Relaxed structures from a DFT study of CH2F2 adsorbed on amorphous HfO2 with 6.7 OH per nm²

They can include metastable forms and reference structures, such as a clean host or a free molecule. Learned potentials proposed many of the starting structures, and made any amorphous part.

A slab (CF2H16Hf28O63), relaxed in r2SCAN+rVV10 with the first 49 atoms held:
110
Lattice="11.0452 0 0 -0.3012 10.8186 0 0 0 30" pbc="T T F"
H 3.936 6.808 5
O 4.146 7.473 5.655
H 0.503 1.544 6.021
H 2.618 3.776 6.006
O 1.034 0.885 6.479
O 1.971 3.436 6.627
H 6.892 8.544 6.691
O 1.544 9.102 6.869
O 9.528 8.735 7.066
Hf 3.057 7.979 7.209
H 4.377 10.627 7.22
O 2.018 6.307 7.3
O 4.565 9.685 7.311
O 6.901 8.257 7.61
Hf -0.088 9.996 7.559
O 10.165 4.413 7.75
Hf 2.333 1.742 7.914
O 4.261 1.958 7.916
Hf 1.026 4.792 7.981
H 6.879 6.044 7.958
O 9.872 0.572 8.287
O 6.962 5.309 8.578
O 7.571 2.533 8.751
Hf 8.725 8.243 8.782
O 1.72 0.124 8.932
Hf 5.617 9.168 9.042
O 1.548 3.061 9.13
Hf 8.717 4.309 9.109
O 3.958 7.954 9.117
Hf 5.618 2.347 9.356
O 9.403 6.454 9.389
O 10.53 9.066 9.431
O 5.564 0.263 9.567
Hf 8.797 1.012 9.78
O 7.66 9.826 9.836
O 0.983 5.385 9.872
O 5.046 4.194 9.951
O 6.887 7.56 9.973
O 9.74 2.813 10.215
Hf 6.206 5.764 10.69
O 1.466 8.172 10.661
Hf 0.733 10.249 10.7
Hf -0.152 6.857 10.828
Hf 0.517 3.438 10.92
O 7.726 4.499 10.956
O 4.279 2.079 11.061
O 6.846 1.814 11.203
Hf 3.387 7.977 11.179
O 5.192 9.052 11.168
O 9.963 0.163 11.254
O 0.984 1.478 11.337
O 4.176 6.113 11.328
O 2.797 10.174 11.544
Hf 5.159 0.298 11.634
O 10.299 5.039 11.603
Hf 4.032 4.002 11.778
O 9.402 8.092 11.792
Hf 7.379 8.709 11.755
O 2.091 3.88 12.158
O 6.73 6.891 12.469
O 6.687 10.467 12.52
Hf 7.49 3.127 12.588
O 5.785 4.25 12.608
O 0.451 9.899 12.725
O 0.388 6.871 12.92
Hf 10.785 1.06 12.983
O 8.858 1.726 13.242
O -0.067 3.151 13.216
O 3.023 8.114 13.239
O 4.416 0.164 13.522
Hf 10.231 5.14 13.592
Hf 10.155 8.587 13.748
O 8.278 4.697 13.791
O 7.944 8.76 13.845
Hf 2.243 10.081 13.754
H 5.834 4.829 13.938
O 3.23 5.216 14.003
O 1.569 1.224 14.067
O 6.571 1.894 14.122
Hf 1.865 3.314 14.149
Hf 7.926 0.146 14.183
O 3.91 2.866 14.259
Hf 7.42 6.694 14.37
Hf 1.935 6.803 14.367
O 9.638 10.51 14.375
O 9.458 6.828 14.626
O 0.778 5.05 14.801
O 5.922 5.257 14.867
O 0.998 8.616 14.858
Hf 4.922 1.32 15.072
H 7.776 3.297 15.713
O 6.165 10.644 15.659
O 3.096 10.684 15.706
Hf 4.186 4.674 15.78
O 6.601 7.635 15.937
H 6.056 9.706 15.907
F 9.744 3.489 16.072
F 8.684 1.555 16.179
O 2.365 3.568 16.238
O 2.965 6.451 16.163
C 8.546 2.919 16.383
H 2.477 10.739 16.438
H 6.02 7.13 16.524
O 5.055 2.79 16.619
H 1.683 4.133 16.62
H 3.162 6.904 16.986
H 8.356 3.063 17.446
O 4.89 5.508 17.496
H 4.984 2.728 17.573
H 5.644 5.143 17.963

A slab (CF2H16Hf28O63), relaxed in r2SCAN+rVV10 with the first 49 atoms held:
110
Lattice="11.0452 0 0 -0.3012 10.8186 0 0 0 30" pbc="T T F"
H 3.936 6.808 5
O 4.146 7.473 5.655
H 0.503 1.544 6.021
H 2.618 3.776 6.006
O 1.034 0.885 6.479
O 1.971 3.436 6.627
H 6.892 8.544 6.691
O 1.544 9.102 6.869
O 9.528 8.735 7.066
Hf 3.057 7.979 7.209
H 4.377 10.627 7.22
O 2.018 6.307 7.3
O 4.565 9.685 7.311
O 6.901 8.257 7.61
Hf -0.088 9.996 7.559
O 10.165 4.413 7.75
Hf 2.333 1.742 7.914
O 4.261 1.958 7.916
Hf 1.026 4.792 7.981
H 6.879 6.044 7.958
O 9.872 0.572 8.287
O 6.962 5.309 8.578
O 7.571 2.533 8.751
Hf 8.725 8.243 8.782
O 1.72 0.124 8.932
Hf 5.617 9.168 9.042
O 1.548 3.061 9.13
Hf 8.717 4.309 9.109
O 3.958 7.954 9.117
Hf 5.618 2.347 9.356
O 9.403 6.454 9.389
O 10.53 9.066 9.431
O 5.564 0.263 9.567
Hf 8.797 1.012 9.78
O 7.66 9.826 9.836
O 0.983 5.385 9.872
O 5.046 4.194 9.951
O 6.887 7.56 9.973
O 9.74 2.813 10.215
Hf 6.206 5.764 10.69
O 1.466 8.172 10.661
Hf 0.733 10.249 10.7
Hf -0.152 6.857 10.828
Hf 0.517 3.438 10.92
O 7.726 4.499 10.956
O 4.279 2.079 11.061
O 6.846 1.814 11.203
Hf 3.387 7.977 11.179
O 5.192 9.052 11.168
O 9.958 0.166 11.263
O 0.982 1.478 11.338
O 4.176 6.115 11.327
O 2.8 10.181 11.549
Hf 5.148 0.296 11.63
O 10.303 5.04 11.607
Hf 7.382 8.696 11.749
Hf 4.029 4.003 11.77
O 9.407 8.097 11.784
O 2.091 3.877 12.156
O 6.742 6.884 12.477
O 6.685 10.463 12.492
Hf 7.491 3.132 12.592
O 5.78 4.245 12.6
O 0.454 9.908 12.728
O 0.388 6.879 12.919
Hf 10.792 1.065 12.991
O -0.065 3.152 13.227
O 3.024 8.117 13.237
O 8.861 1.728 13.257
O 4.437 0.161 13.534
Hf 10.226 5.147 13.597
Hf 10.157 8.595 13.745
O 8.272 4.707 13.769
O 7.951 8.769 13.831
Hf 2.25 10.088 13.762
H 5.802 4.858 13.909
O 3.221 5.215 14.003
Hf 7.918 0.13 14.139
O 1.579 1.227 14.069
O 6.586 1.898 14.13
Hf 1.869 3.327 14.152
O 3.915 2.867 14.27
Hf 7.417 6.696 14.394
Hf 1.932 6.808 14.367
O 9.633 10.524 14.395
O 9.461 6.843 14.613
O 0.779 5.058 14.799
O 5.891 5.283 14.839
O 1.003 8.628 14.857
Hf 4.932 1.335 15.081
O 3.117 10.691 15.713
O 6.243 10.697 15.698
H 7.637 3.469 15.795
Hf 4.183 4.69 15.786
O 6.543 7.72 15.883
H 6.14 9.755 15.951
F 9.61 3.742 16.1
O 2.362 3.581 16.24
O 2.947 6.454 16.17
C 8.32 3.87 16.542
H 5.985 7.216 16.493
H 2.508 10.736 16.455
O 5.057 2.814 16.618
H 1.681 4.15 16.618
F 8.073 5.215 16.687
H 3.167 6.924 16.978
H 8.254 3.409 17.529
O 4.914 5.543 17.476
H 5.072 2.778 17.576
H 5.74 5.26 17.874

A slab (CF2H16Hf28O63), relaxed in r2SCAN+rVV10 with the first 49 atoms held:
110
Lattice="11.0452 0 0 -0.3012 10.8186 0 0 0 30" pbc="T T F"
H 3.936 6.808 5
O 4.146 7.473 5.655
H 0.503 1.544 6.021
H 2.618 3.776 6.006
O 1.034 0.885 6.479
O 1.971 3.436 6.627
H 6.892 8.544 6.691
O 1.544 9.102 6.869
O 9.528 8.735 7.066
Hf 3.057 7.979 7.209
H 4.377 10.627 7.22
O 2.018 6.307 7.3
O 4.565 9.685 7.311
O 6.901 8.257 7.61
Hf -0.088 9.996 7.559
O 10.165 4.413 7.75
Hf 2.333 1.742 7.914
O 4.261 1.958 7.916
Hf 1.026 4.792 7.981
H 6.879 6.044 7.958
O 9.872 0.572 8.287
O 6.962 5.309 8.578
O 7.571 2.533 8.751
Hf 8.725 8.243 8.782
O 1.72 0.124 8.932
Hf 5.617 9.168 9.042
O 1.548 3.061 9.13
Hf 8.717 4.309 9.109
O 3.958 7.954 9.117
Hf 5.618 2.347 9.356
O 9.403 6.454 9.389
O 10.53 9.066 9.431
O 5.564 0.263 9.567
Hf 8.797 1.012 9.78
O 7.66 9.826 9.836
O 0.983 5.385 9.872
O 5.046 4.194 9.951
O 6.887 7.56 9.973
O 9.74 2.813 10.215
Hf 6.206 5.764 10.69
O 1.466 8.172 10.661
Hf 0.733 10.249 10.7
Hf -0.152 6.857 10.828
Hf 0.517 3.438 10.92
O 7.726 4.499 10.956
O 4.279 2.079 11.061
O 6.846 1.814 11.203
Hf 3.387 7.977 11.179
O 5.192 9.052 11.168
O 9.967 0.161 11.251
O 0.984 1.481 11.34
O 4.175 6.112 11.33
O 2.797 10.172 11.545
Hf 5.161 0.299 11.636
O 10.294 5.036 11.591
Hf 4.026 4.003 11.769
O 9.403 8.09 11.795
Hf 7.379 8.706 11.756
O 2.086 3.876 12.164
O 6.734 6.886 12.47
O 6.687 10.464 12.52
Hf 7.484 3.123 12.596
O 5.775 4.241 12.608
O 0.45 9.899 12.725
O 0.393 6.866 12.917
Hf 10.785 1.06 12.984
O 8.855 1.719 13.23
O -0.076 3.153 13.234
O 3.019 8.108 13.243
O 4.414 0.168 13.519
Hf 10.23 5.153 13.575
O 8.291 4.679 13.821
Hf 10.155 8.591 13.752
O 7.94 8.76 13.848
Hf 2.243 10.082 13.755
H 5.812 4.845 13.931
O 3.207 5.201 14.018
O 1.566 1.225 14.069
O 6.568 1.883 14.117
Hf 7.923 0.146 14.182
Hf 1.861 3.321 14.163
O 3.895 2.856 14.299
Hf 7.418 6.697 14.379
Hf 1.933 6.801 14.376
O 9.636 10.513 14.377
O 9.457 6.83 14.62
O 0.743 5.044 14.826
O 5.902 5.278 14.855
O 0.99 8.614 14.858
Hf 4.919 1.314 15.087
O 3.101 10.672 15.702
O 6.176 10.656 15.675
H 7.655 3.272 15.787
Hf 4.19 4.665 15.804
H 6.074 9.724 15.946
O 6.623 7.628 15.957
F 8.732 1.611 16.169
O 2.354 3.582 16.248
O 2.964 6.456 16.168
C 8.364 2.897 16.523
H 6.051 7.116 16.548
H 2.5 10.715 16.451
O 5.062 2.801 16.602
H 9.28 3.482 16.622
H 1.692 4.163 16.641
H 3.165 6.912 16.988
H 5.61 2.814 17.39
O 4.916 5.527 17.487
F 7.762 2.815 17.745
H 5.589 5.156 18.059

A slab (CF2H16Hf28O63), relaxed in r2SCAN+rVV10 with the first 49 atoms held:
110
Lattice="11.0452 0 0 -0.3012 10.8186 0 0 0 30" pbc="T T F"
H 3.936 6.808 5
O 4.146 7.473 5.655
H 0.503 1.544 6.021
H 2.618 3.776 6.006
O 1.034 0.885 6.479
O 1.971 3.436 6.627
H 6.892 8.544 6.691
O 1.544 9.102 6.869
O 9.528 8.735 7.066
Hf 3.057 7.979 7.209
H 4.377 10.627 7.22
O 2.018 6.307 7.3
O 4.565 9.685 7.311
O 6.901 8.257 7.61
Hf -0.088 9.996 7.559
O 10.165 4.413 7.75
Hf 2.333 1.742 7.914
O 4.261 1.958 7.916
Hf 1.026 4.792 7.981
H 6.879 6.044 7.958
O 9.872 0.572 8.287
O 6.962 5.309 8.578
O 7.571 2.533 8.751
Hf 8.725 8.243 8.782
O 1.72 0.124 8.932
Hf 5.617 9.168 9.042
O 1.548 3.061 9.13
Hf 8.717 4.309 9.109
O 3.958 7.954 9.117
Hf 5.618 2.347 9.356
O 9.403 6.454 9.389
O 10.53 9.066 9.431
O 5.564 0.263 9.567
Hf 8.797 1.012 9.78
O 7.66 9.826 9.836
O 0.983 5.385 9.872
O 5.046 4.194 9.951
O 6.887 7.56 9.973
O 9.74 2.813 10.215
Hf 6.206 5.764 10.69
O 1.466 8.172 10.661
Hf 0.733 10.249 10.7
Hf -0.152 6.857 10.828
Hf 0.517 3.438 10.92
O 7.726 4.499 10.956
O 4.279 2.079 11.061
O 6.846 1.814 11.203
Hf 3.387 7.977 11.179
O 5.192 9.052 11.168
O 9.967 0.161 11.251
O 0.984 1.48 11.34
O 4.175 6.112 11.33
O 2.797 10.172 11.545
Hf 5.161 0.299 11.636
O 10.294 5.036 11.591
Hf 4.026 4.003 11.77
O 9.403 8.09 11.795
Hf 7.379 8.706 11.756
O 2.087 3.875 12.164
O 6.734 6.886 12.47
O 6.687 10.464 12.519
Hf 7.484 3.123 12.596
O 5.776 4.241 12.608
O 0.45 9.9 12.725
O 0.394 6.866 12.916
Hf 10.786 1.06 12.984
O 8.855 1.72 13.231
O -0.076 3.154 13.234
O 3.019 8.108 13.243
O 4.414 0.169 13.519
Hf 10.23 5.153 13.575
O 8.291 4.679 13.82
Hf 10.156 8.591 13.752
O 7.941 8.76 13.848
Hf 2.244 10.083 13.755
H 5.813 4.844 13.932
O 3.207 5.201 14.018
O 1.566 1.225 14.069
O 6.569 1.883 14.118
Hf 7.923 0.146 14.182
Hf 1.862 3.321 14.163
O 3.896 2.856 14.3
Hf 7.418 6.697 14.379
Hf 1.933 6.8 14.376
O 9.636 10.512 14.377
O 9.458 6.83 14.62
O 0.743 5.044 14.826
O 5.902 5.278 14.855
O 0.991 8.614 14.858
Hf 4.92 1.313 15.088
O 3.102 10.671 15.702
O 6.176 10.655 15.674
H 7.672 3.269 15.782
Hf 4.19 4.665 15.805
H 6.074 9.723 15.946
O 6.623 7.629 15.956
F 8.735 1.6 16.173
O 2.354 3.582 16.248
O 2.964 6.456 16.168
C 8.373 2.89 16.523
H 6.051 7.116 16.548
H 2.502 10.711 16.451
O 5.063 2.801 16.602
H 9.292 3.469 16.627
H 1.693 4.163 16.641
H 3.164 6.912 16.988
H 5.609 2.812 17.391
O 4.915 5.527 17.487
F 7.763 2.812 17.741
H 5.59 5.156 18.058
